Relaxed surfaces of Nb14Li13InO28 (P3)

Miller indices refer to the conventional cell with roughly a = 7.7 Å, c = 10.5 Å. A slab's termination, or an adsorbate's site, needn't be the most stable one. Unless it was free, the lattice is the bulk crystal's, which may come from another functional.

A (0001) slab (2 In, 26 Li, 28 Nb and 56 O atoms), relaxed in r2SCAN with the first 42 atoms held:
112
Lattice="7.7363 0 0 0.0359 13.403 0 0 0 25.3466" pbc="T T F"
O 6.047 0.322 11.327
O 1.145 1.335 11.299
O 3.886 2.252 11.286
O 4.484 5.101 11.318
O 2.197 7.023 11.327
O 5.031 8.037 11.299
O 0.036 8.954 11.286
O 0.634 11.802 11.318
O 6.549 3.052 11.42
O 1.856 4.154 11.409
O 7.154 6.232 11.405
O 2.699 9.753 11.42
O 5.742 10.856 11.409
O 3.304 12.934 11.405
Li 0.606 3.007 12.495
Li 6.223 4.688 12.503
Li 0.992 5.71 12.514
Li 4.492 9.708 12.495
Li 2.372 11.389 12.503
Li 4.878 12.411 12.514
Li 2.878 1.011 12.561
Li 5.42 2.014 12.575
Li 3.301 3.704 12.588
Nb 3.875 6.692 12.564
Li 6.764 7.713 12.561
Li 1.569 8.715 12.575
Li 7.187 10.405 12.588
Nb 7.761 13.393 12.564
O 4.412 0.627 13.945
O 7.169 1.584 13.92
O 2.199 2.527 13.946
O 4.952 3.498 13.943
O 7.729 4.452 13.93
O 2.739 5.388 13.939
O 5.533 6.369 13.917
O 0.562 7.329 13.945
O 3.318 8.286 13.92
O 6.085 9.229 13.946
O 1.102 10.2 13.943
O 3.879 11.153 13.93
O 6.625 12.09 13.939
O 1.683 13.07 13.917
Li 5.992 4.731 7.641
Li 1.265 5.805 7.639
Li 5.104 12.539 7.587
O 6.541 3.169 8.647
O 1.806 4.229 8.644
O 7.211 6.093 8.582
O 5.688 10.931 8.64
O 3.408 12.905 8.628
O 6.064 0.29 8.732
O 4.521 5.121 8.731
O 2.217 6.977 8.737
O 2.688 9.747 8.675
O 1.108 1.323 8.762
O 3.898 2.259 8.762
O 4.994 8.021 8.77
O 0.031 8.941 8.759
O 0.648 11.823 8.785
In 3.875 11.146 9.724
Nb 7.166 1.578 9.939
Nb 2.27 2.586 9.933
In 0.046 4.44 9.891
Nb 6.153 9.299 9.938
Nb 1.724 13.154 9.933
Nb 4.407 0.683 9.98
Nb 4.989 3.478 9.983
Nb 2.86 5.419 9.981
Nb 5.569 6.463 9.954
Nb 0.553 7.38 9.965
Nb 3.305 8.283 9.953
Nb 1.139 10.179 9.959
Nb 6.742 12.118 9.981
Nb 6.615 3.17 15.229
Nb 4.422 5.087 15.249
Nb 7.734 8.919 15.243
Nb 2.764 9.883 15.24
Nb 5.532 10.835 15.25
Nb 6.049 0.295 15.272
Nb 1.094 1.266 15.251
Nb 3.85 2.218 15.255
Nb 1.643 4.134 15.262
Nb 7.191 6.046 15.254
Nb 2.196 7.002 15.277
Nb 4.977 7.969 15.266
Nb 0.582 11.783 15.261
Nb 3.34 12.739 15.264
O 3.887 11.115 16.518
O 4.391 0.655 16.587
O 7.161 1.577 16.609
O 2.192 2.543 16.617
O 4.971 3.498 16.599
O 7.695 4.41 16.572
O 2.807 5.399 16.585
O 5.532 6.362 16.62
O 0.534 7.358 16.576
O 3.308 8.29 16.628
O 6.072 9.247 16.611
O 1.092 10.165 16.56
O 6.697 12.101 16.587
O 1.665 13.103 16.575
Li 2.794 0.746 17.735
Li 5.49 1.86 17.71
Li 0.555 2.852 17.7
Li 3.289 3.825 17.709
Li 6.113 4.772 17.698
Li 3.828 6.694 17.712
Li 6.662 7.656 17.739
Li 1.61 8.625 17.69
Li 4.395 9.683 17.705
Li 7.231 10.529 17.675
Li 0.04 13.365 17.677

A (0001) slab (2 In, 26 Li, 28 Nb and 56 O atoms, net moment 2.5 μB), relaxed in r2SCAN with the first 56 atoms held:
112
Lattice="7.7363 0 0 0.0359 13.403 0 0 0 23.9855" pbc="T T F"
In 0.026 4.476 9.934
In 3.912 11.178 9.934
Nb 4.424 0.657 9.985
Nb 7.206 1.632 9.978
Nb 2.238 2.598 9.978
Nb 5.022 3.511 9.982
Nb 2.795 5.431 9.978
Nb 5.59 6.4 9.973
Nb 0.573 7.359 9.985
Nb 3.356 8.334 9.978
Nb 6.124 9.3 9.978
Nb 1.172 10.212 9.982
Nb 6.681 12.132 9.978
Nb 1.74 13.101 9.973
O 1.145 1.335 11.33
O 3.886 2.252 11.316
O 4.484 5.101 11.349
O 5.031 8.037 11.33
O 0.036 8.954 11.316
O 0.634 11.802 11.349
O 6.047 0.322 11.358
O 1.856 4.154 11.44
O 7.154 6.232 11.436
O 2.197 7.023 11.358
O 5.742 10.856 11.44
O 3.304 12.934 11.436
O 6.549 3.052 11.45
O 2.699 9.753 11.45
Li 0.606 3.007 12.525
Li 6.223 4.688 12.534
Li 0.992 5.71 12.544
Li 4.492 9.708 12.525
Li 2.372 11.389 12.534
Li 4.878 12.411 12.544
Li 2.878 1.011 12.592
Li 5.42 2.014 12.606
Li 3.301 3.704 12.619
Nb 3.875 6.692 12.594
Li 6.764 7.713 12.592
Li 1.569 8.715 12.606
Li 7.187 10.405 12.619
Nb 7.761 13.393 12.594
O 5.533 6.369 13.948
O 1.683 13.07 13.948
O 4.412 0.627 13.976
O 7.169 1.584 13.95
O 2.199 2.527 13.976
O 4.952 3.498 13.974
O 7.729 4.452 13.961
O 2.739 5.388 13.969
O 0.562 7.329 13.976
O 3.318 8.286 13.95
O 6.085 9.229 13.976
O 1.102 10.2 13.974
O 3.879 11.153 13.961
O 6.625 12.09 13.969
Li 2.744 1.08 7.496
Li 5.483 1.838 7.495
Li 3.459 3.838 7.496
Li 6.63 7.781 7.496
Li 1.632 8.54 7.495
Li 7.345 10.54 7.496
Li 0.022 0.019 7.581
Li 0.565 2.907 7.595
Li 6.135 4.81 7.598
Li 1.138 5.745 7.604
Li 3.908 6.72 7.581
Li 4.451 9.608 7.595
Li 2.285 11.512 7.598
Li 5.025 12.446 7.604
O 6.53 3.06 8.41
O 1.875 4.134 8.418
O 7.166 6.263 8.42
O 2.68 9.762 8.41
O 5.761 10.836 8.418
O 3.316 12.965 8.42
O 6.109 0.326 8.621
O 1.117 1.3 8.615
O 3.894 2.255 8.629
O 4.47 5.136 8.615
O 2.258 7.027 8.621
O 5.003 8.002 8.615
O 0.043 8.957 8.629
O 0.62 11.837 8.615
Nb 6.053 0.291 15.329
Nb 1.086 1.266 15.322
Nb 3.853 2.214 15.319
Nb 6.616 3.186 15.298
Nb 1.635 4.119 15.307
Nb 4.421 5.084 15.327
Nb 7.19 6.044 15.298
Nb 2.202 6.993 15.329
Nb 4.972 7.968 15.322
Nb 7.739 8.915 15.319
Nb 2.766 9.887 15.298
Nb 5.521 10.821 15.307
Nb 0.571 11.785 15.327
Nb 3.339 12.746 15.298
O 4.393 0.622 16.471
O 7.159 1.587 16.458
O 2.201 2.539 16.472
O 4.966 3.482 16.471
O 7.723 4.449 16.459
O 2.749 5.393 16.466
O 5.533 6.362 16.458
O 0.542 7.323 16.471
O 3.308 8.288 16.458
O 6.087 9.24 16.472
O 1.116 10.184 16.471
O 3.873 11.15 16.459
O 6.635 12.095 16.466
O 1.682 13.063 16.458
